Relaxed structures: Pnnm CaCl2(010) on R-3m LaCuO2(11-20)

3 cells of CaCl2(010) on 2 of LaCuO2(11-20), with [10-1] along [2-201]; the film is strained by +2.0% and −4.9% in the plane and +1.7% along its normal. The learned potential PET-MAD placed the film on the substrate, for up to three pairs of terminations. DFT then relaxed up to 6 Å on each side of the interface, with the rest of the substrate held and the rest of the film rigid, and the same atoms of each slab alone.

The interface (18 Ca, 36 Cl, 20 Cu, 20 La and 40 O atoms), relaxed in r2SCAN+rVV10:
134
Lattice="3.6285 6.178 0 -8.4794 6.178 0 0 0 50.4" pbc="T T F"
La -1.208 3.089 6.714
La -3.633 9.267 6.714
O -7.028 5.321 6.8
O -0.974 5.321 6.8
O -3.888 7.029 6.806
O 2.166 7.029 6.806
Cu -5.458 6.177 6.865
Cu 0.596 6.177 6.865
O 0.126 2.484 8.509
O -2.551 3.688 8.506
La -2.433 6.175 8.459
La 3.621 6.175 8.459
O -2.299 8.662 8.509
Cu -6.664 9.262 8.538
Cu -0.61 9.262 8.538
O -4.976 9.866 8.506
O -7.137 5.516 10.437
O -1.083 5.516 10.437
Cu -5.454 6.178 10.434
Cu 0.6 6.178 10.434
O -3.772 6.841 10.442
O 2.282 6.841 10.442
La -1.21 3.09 10.468
La -3.635 9.268 10.468
La 0 0 12.347
O 0.139 2.431 12.347
Cu -4.24 3.089 12.347
Cu 1.814 3.089 12.347
O -2.565 3.747 12.347
La -2.425 6.178 12.347
O -2.286 8.609 12.347
O -4.99 9.925 12.347
La -1.213 3.089 14.263
O -7.127 5.52 14.263
O -1.073 5.52 14.263
Cu -5.452 6.178 14.263
Cu 0.601 6.178 14.263
O -3.777 6.835 14.263
O 2.276 6.835 14.263
La -3.638 9.267 14.263
La 0 0 16.179
O 0.139 2.432 16.179
Cu -4.24 3.089 16.179
Cu 1.814 3.089 16.179
O -2.565 3.747 16.179
La -2.425 6.178 16.179
O -2.286 8.609 16.179
O -4.99 9.925 16.179
La -1.213 3.089 18.095
O -7.127 5.52 18.095
O -1.073 5.52 18.095
Cu -5.452 6.178 18.095
Cu 0.601 6.178 18.095
O -3.777 6.835 18.095
O 2.276 6.835 18.095
La -3.638 9.267 18.095
O -2.158 8.631 19.901
Cu -4.124 3.104 20.002
La 3.5 6.145 19.996
La -2.342 6.204 19.973
O -4.982 9.873 20.036
O 0.135 2.402 20.065
O -2.463 3.765 20.088
Cu -6.647 9.184 20.088
Cu -5.493 6.368 21.581
O -3.805 6.933 21.715
O -7.113 5.634 21.75
La -3.435 9.352 21.877
La -1.127 3.139 22.083
O -1.149 5.59 22.057
Cu 0.54 6.271 22.084
O 2.263 6.851 22.078
Cu -6.38 9.29 23.529
Cu -0.769 8.9 23.612
La -2.824 6.078 23.66
La -8.244 6.276 23.702
O -4.748 10.031 23.654
O -2.823 3.588 23.761
O 0.461 2.442 23.89
O -2.466 8.328 23.886
Cl -5.518 5.376 24.837
Cl -0.89 5.254 25.578
Ca -3.567 9.488 25.673
Ca -2.987 3.392 26.09
Cl 2.749 5.288 26.072
Ca 0.895 3.36 26.167
Cl -5.481 8.005 26.955
Cl -1.482 8.256 27.086
Cl -1.11 2.038 27.305
Cl -3.308 5.108 28.116
Cl -3.518 10.989 28.306
Cl 0.715 4.744 28.577
Ca 2.82 6.268 29.253
Ca -5.321 6.446 29.326
Ca -1.253 6.456 29.293
Cl -7.337 7.855 30.394
Cl -3.301 7.855 30.394
Cl 0.735 7.855 30.394
Cl -5.115 4.767 31.488
Cl -1.08 4.767 31.488
Cl -5.523 10.945 31.488
Ca -3.073 3.314 32.586
Ca 0.963 3.314 32.586
Ca -3.48 9.492 32.586
Cl -1.03 1.86 33.683
Cl -5.474 8.038 33.683
Cl -1.438 8.038 33.683
Cl -3.252 4.949 34.78
Cl 0.784 4.949 34.78
Cl -3.659 11.127 34.78
Ca -5.295 6.403 35.876
Ca -1.258 6.403 35.876
Ca 2.777 6.403 35.876
Cl -7.337 7.855 36.975
Cl -3.301 7.855 36.975
Cl 0.735 7.855 36.975
Cl -5.115 4.767 38.069
Cl -1.08 4.767 38.069
Cl -5.523 10.945 38.069
Ca -3.083 3.307 39.159
Ca 0.953 3.307 39.159
Ca -3.491 9.485 39.159
Cl -1.051 1.764 40.144
Cl -5.494 7.942 40.144
Cl -1.458 7.942 40.144
Cl -3.232 4.786 41.445
Cl 0.804 4.786 41.445
Cl -3.64 10.964 41.445
Ca -5.261 6.436 42.382
Ca -1.225 6.436 42.382
Ca 2.811 6.436 42.382
Cl -7.279 7.505 43.691
Cl -3.243 7.505 43.691
Cl 0.793 7.505 43.691

The strained slab of Pnnm CaCl2(010) alone (18 Ca and 36 Cl atoms), relaxed in r2SCAN+rVV10:
54
Lattice="3.6285 6.178 0 -8.4794 6.178 0 0 0 32" pbc="T T F"
Cl -5.051 4.425 6.543
Cl -1.013 4.422 6.542
Cl -5.459 10.6 6.543
Ca -3.033 3.346 7.85
Ca 1.002 3.344 7.848
Ca -3.44 9.523 7.849
Cl -1.006 1.688 8.776
Cl -5.449 7.868 8.776
Cl -1.412 7.866 8.776
Cl -3.267 4.852 10.085
Cl 0.768 4.852 10.084
Cl -3.675 11.03 10.085
Ca -5.302 6.393 11.07
Ca -1.266 6.393 11.07
Ca 2.77 6.393 11.07
Cl -7.334 7.851 12.162
Cl -3.298 7.851 12.162
Cl 0.738 7.851 12.162
Cl -5.112 4.763 13.256
Cl -1.077 4.763 13.256
Cl -5.52 10.941 13.256
Ca -3.07 3.31 14.354
Ca 0.966 3.31 14.354
Ca -3.477 9.488 14.354
Cl -1.028 1.856 15.451
Cl -5.471 8.034 15.451
Cl -1.435 8.034 15.451
Cl -3.249 4.945 16.547
Cl 0.787 4.945 16.547
Cl -3.656 11.123 16.547
Ca -5.292 6.399 17.643
Ca -1.256 6.399 17.643
Ca 2.78 6.399 17.643
Cl -7.334 7.851 18.742
Cl -3.298 7.851 18.742
Cl 0.738 7.851 18.742
Cl -5.112 4.763 19.836
Cl -1.077 4.763 19.836
Cl -5.52 10.941 19.836
Ca -3.08 3.303 20.926
Ca 0.956 3.303 20.926
Ca -3.488 9.481 20.926
Cl -1.048 1.76 21.912
Cl -5.491 7.938 21.912
Cl -1.455 7.938 21.912
Cl -3.229 4.782 23.213
Cl 0.807 4.782 23.213
Cl -3.637 10.96 23.213
Ca -5.258 6.432 24.15
Ca -1.222 6.432 24.15
Ca 2.813 6.432 24.15
Cl -7.276 7.501 25.458
Cl -3.24 7.501 25.458
Cl 0.796 7.501 25.458
